Relaxed surfaces of Y2MgPo4 (Pnma)

Miller indices refer to the conventional cell with roughly a = 15.5 Å, b = 8.9 Å, c = 7.5 Å. A slab's termination, or an adsorbate's site, needn't be the most stable one. Unless it was free, the lattice is the bulk crystal's, which may come from another functional.

A (100) slab (4 Mg, 16 Po and 8 Y atoms), relaxed in r2SCAN+rVV10:
28
Lattice="7.486 0 0 0 8.9334 0 0 0 30.5953" pbc="T T F"
Po 5.869 4.606 8.613
Po 5.869 8.794 8.613
Y 4.615 2.233 9.813
Po 1.699 6.7 9.922
Mg 4.493 6.7 10.011
Po 1.647 2.233 10.211
Y 7.475 4.647 11.322
Y 7.475 8.753 11.322
Po 5.662 2.233 12.697
Po 5.56 6.7 12.726
Mg 2.76 2.233 12.944
Po 1.534 4.525 14.132
Po 1.534 8.875 14.132
Y 3.63 6.7 15.114
Y 7.373 2.233 15.481
Po 5.277 0.059 16.463
Po 5.277 4.408 16.463
Mg 6.503 6.7 17.652
Po 1.817 2.233 17.87
Po 1.919 6.7 17.898
Y 3.732 0.18 19.273
Y 3.732 4.287 19.273
Po 5.39 6.7 20.384
Mg 0.75 2.233 20.584
Po 5.442 2.233 20.674
Y 0.872 6.7 20.782
Po 2.126 0.139 21.983
Po 2.126 4.327 21.983

A (101) slab (8 Mg, 32 Po and 16 Y atoms), relaxed in r2SCAN+rVV10 with the first 20 atoms held:
56
Lattice="8.9334 0 0 0 17.2248 0 0 0 28.6243" pbc="T T F"
Po 6.7 15.256 11.861
Po 2.233 15.298 12.064
Y 2.233 12.223 12.632
Y 2.233 3.571 12.715
Mg 6.7 6.056 13.014
Po 6.7 8.932 13.148
Po 2.233 9.117 13.054
Po 4.521 1.625 13.666
Po 8.879 1.625 13.666
Mg 2.233 17.192 14.232
Mg 6.7 14.004 14.392
Po 0.054 12.346 14.958
Po 4.413 12.346 14.958
Po 2.233 5.039 15.476
Po 6.7 4.854 15.57
Mg 2.233 7.915 15.61
Y 6.7 10.4 15.909
Y 6.7 1.748 15.992
Po 6.7 15.898 16.56
Po 2.233 15.94 16.764
Mg 6.7 17.066 7.866
Po 0.085 15.563 8.14
Po 4.382 15.563 8.14
Po 6.7 7.962 8.685
Po 2.233 8.262 8.679
Mg 2.233 10.994 9.072
Y 6.7 13.849 9.261
Y 6.7 5.095 9.623
Po 6.7 2.001 9.677
Po 2.233 2.046 9.966
Po 4.551 11.789 10.473
Po 8.849 11.789 10.473
Y 4.487 8.633 10.845
Y 8.913 8.633 10.845
Y 0.082 0.035 10.869
Y 4.385 0.035 10.869
Po 0.111 5.508 11.423
Po 4.356 5.508 11.423
Po 4.578 8.463 17.201
Po 8.822 8.463 17.201
Y 0.02 5.338 17.779
Y 4.446 5.338 17.779
Y 4.548 13.936 17.755
Y 8.852 13.936 17.755
Po 0.084 2.183 18.152
Po 4.383 2.183 18.152
Po 6.7 11.926 18.658
Po 2.233 11.971 18.947
Y 2.233 8.876 19.001
Y 2.233 0.122 19.363
Mg 6.7 2.978 19.552
Po 6.7 5.709 19.945
Po 2.233 6.009 19.94
Po 4.551 15.633 20.484
Po 8.849 15.633 20.484
Mg 2.233 14.13 20.758

A (111) slab (8 Mg, 32 Po and 16 Y atoms), relaxed in r2SCAN+rVV10 with the first 17 atoms held:
56
Lattice="11.6553 0 0 4.8082 16.5401 0 0 0 27.0909" pbc="T T F"
Po 9.472 6.329 11.257
Po 11.131 2.159 11.401
Po 5.972 14.509 11.501
Mg 4.607 2.015 12.234
Po 13.67 15.302 13.031
Po 7.151 3.002 13.16
Po 5.304 7.094 13.226
Mg 6.029 9.879 13.334
Po 3.485 11.23 13.273
Y 0 0 13.643
Y 2.404 8.27 13.643
Po 12.978 5.31 14.013
Mg 10.435 6.662 13.952
Po 11.16 9.446 14.059
Po 9.313 13.538 14.126
Po 2.793 1.238 14.254
Mg 11.856 14.525 15.052
Po 2.044 0.914 7.367
Y 4.488 1.838 8.674
Po 7.34 3.192 8.73
Po 14.271 15.518 8.707
Mg 0.427 0.065 9.498
Po 11.711 12.173 10.375
Po 3.589 4.137 10.496
Po 13.348 7.959 10.588
Po 10.114 16.223 10.652
Y 8.263 0.98 10.758
Y 14.621 13.459 10.896
Po 7.694 10.466 11.002
Y 6.558 5.036 11.094
Y 12.301 5.081 11.116
Y 10.607 9.367 11.079
Y 8.92 13.273 11.16
Po 10.45 2.033 15.746
Po 8.531 5.798 15.802
Po 5.445 14.356 16.003
Po 6.864 10.363 16.1
Y 10.007 11.118 16.243
Y 3.882 11.636 16.177
Y 8.333 15.774 16.307
Y 7.395 2.841 16.401
Y 5.876 7.335 16.385
Po 4.614 4.372 16.543
Y 1.635 3.26 16.562
Po 3.082 8.676 16.731
Po 12.684 12.501 16.949
Po 11.194 16.532 16.986
Mg 11.602 0.126 17.469
Mg 12.379 7.712 17.865
Po 2.333 0.998 18.615
Po 10.174 9.197 18.643
Y 9.186 6.156 18.736
Po 12.157 5.097 18.786
Mg 5.806 4.768 19.092
Po 8.14 3.256 19.387
Po 6.421 7.451 19.459

A (110) slab (8 Mg, 32 Po and 16 Y atoms), relaxed in r2SCAN+rVV10 with the first 18 atoms held:
56
Lattice="7.486 0 0 0 17.9013 0 0 0 29.6488" pbc="T T F"
Y 7.44 2.341 12.835
Y 3.743 6.722 12.889
Y 0.046 11.103 12.943
Y 0 15.672 12.889
Po 1.684 0.075 14.139
Mg 4.508 0.1 14.125
Po 1.995 4.4 14.164
Po 1.894 8.917 14.202
Po 1.748 13.405 14.257
Po 5.491 11.218 15.391
Po 5.637 15.706 15.447
Po 5.738 2.322 15.485
Mg 0.765 6.622 15.524
Po 5.427 6.646 15.51
Y 3.789 13.52 16.705
Y 0 0 16.76
Y 3.697 4.381 16.814
Y 3.743 8.951 16.76
Po 4.866 2.14 7.418
Po 5.346 6.79 7.669
Po 5.192 11.498 7.702
Po 5.887 16.087 7.809
Mg 6.985 0.735 8.743
Y 3.834 4.489 9.105
Y 3.974 9.195 9.146
Y 6.98 13.402 9.073
Y 3.71 17.769 9.194
Po 1.641 2.186 10.067
Po 2.04 6.81 10.233
Mg 6.69 6.778 10.173
Po 1.527 11.126 10.191
Po 1.707 15.562 10.202
Mg 2.854 13.279 11.536
Po 5.689 0.049 11.559
Po 5.554 4.485 11.617
Po 5.567 8.966 11.75
Po 5.672 13.39 11.834
Po 1.929 11.233 17.815
Po 1.824 15.657 17.899
Po 1.811 2.236 18.031
Po 1.946 6.673 18.09
Mg 6.597 11.344 18.113
Po 5.45 9.06 19.447
Po 5.783 17.813 19.416
Po 5.27 13.497 19.458
Mg 2.947 17.845 19.476
Po 5.384 4.535 19.582
Y 0.091 2.233 20.544
Y 7.453 6.854 20.455
Y 0.231 15.428 20.503
Y 3.237 11.221 20.576
Mg 3.242 5.987 20.906
Po 2.144 8.536 21.839
Po 1.449 13.125 21.947
Po 1.603 17.833 21.98
Po 1.123 4.581 22.231
